Relaxed point defects in TeHf2N8Ti6 (P-4m2)

Each is one defect in a periodic cell, named by the atoms that it adds and removes. Nearby atoms may have rearranged, and its site needn't be the most stable one. Unless it was free, the lattice is the bulk crystal's, which may come from another functional.

One interstitial He atom (HeHf8N32Te4Ti24), relaxed in r2SCAN with the lattice free:
69
Lattice="6.0971 0.0064 -0.2186 -6.0925 6.0907 0.4376 14.4698 -14.4669 20.259" pbc="T T T"
Te 2.298 2.287 0.081
Te -0.686 2.284 0.19
Te -0.684 5.396 0.3
Te -3.796 5.393 0.412
Hf 5.486 -0.837 2.939
N 3.963 0.686 3.046
Hf 2.438 -0.84 3.051
N 0.915 0.683 3.162
Hf 2.44 2.209 3.157
Hf -0.609 2.206 3.269
N 0.917 3.732 3.265
N -2.132 3.729 3.371
Ti 7.087 -2.44 5.049
N 5.563 -0.914 5.104
Ti 4.042 -2.444 5.158
N 2.515 -0.917 5.213
Ti 4.044 0.609 5.268
N 2.517 2.132 5.323
Ti 0.992 0.606 5.378
N -0.531 2.129 5.432
Ti 8.685 -4.035 7
Ti 5.637 -4.038 7.102
N 7.164 -2.513 7.129
N 4.115 -2.517 7.238
Ti 5.64 -0.989 7.219
Ti 2.591 -0.993 7.325
N 4.117 0.532 7.347
N 1.069 0.529 7.457
Ti 10.284 -5.634 9.006
Ti 7.236 -5.637 9.115
N 8.762 -4.111 9.102
N 5.713 -4.114 9.209
Ti 7.239 -2.588 9.225
Ti 4.19 -2.592 9.334
N 5.715 -1.066 9.32
N 2.667 -1.069 9.429
Ti 11.884 -7.23 10.98
Ti 8.835 -7.235 11.09
N 10.359 -5.709 11.106
N 7.311 -5.712 11.216
Ti 8.835 -4.187 11.198
Ti 5.787 -4.188 11.312
N 7.313 -2.663 11.325
N 4.265 -2.667 11.435
Ti 13.483 -8.828 12.989
Ti 10.432 -8.832 13.099
N 11.957 -7.306 13.078
N 8.909 -7.309 13.189
Ti 10.434 -5.786 13.208
Ti 7.388 -5.789 13.317
N 8.911 -4.261 13.297
N 5.862 -4.264 13.401
Ti 15.079 -10.426 14.938
Ti 12.029 -10.428 15.032
N 13.558 -8.905 15.107
N 10.508 -8.908 15.217
Ti 12.032 -7.381 15.156
Ti 8.984 -7.385 15.263
N 10.51 -5.862 15.326
N 7.464 -5.865 15.436
Hf 16.677 -12.031 17.032
Hf 13.635 -12.035 17.14
N 12.106 -10.506 17.171
N 15.159 -10.508 17.202
Hf 13.638 -8.979 17.25
Hf 10.582 -8.982 17.36
N 12.113 -7.462 17.42
N 9.064 -7.465 17.519
He 12.183 -10.583 19.247
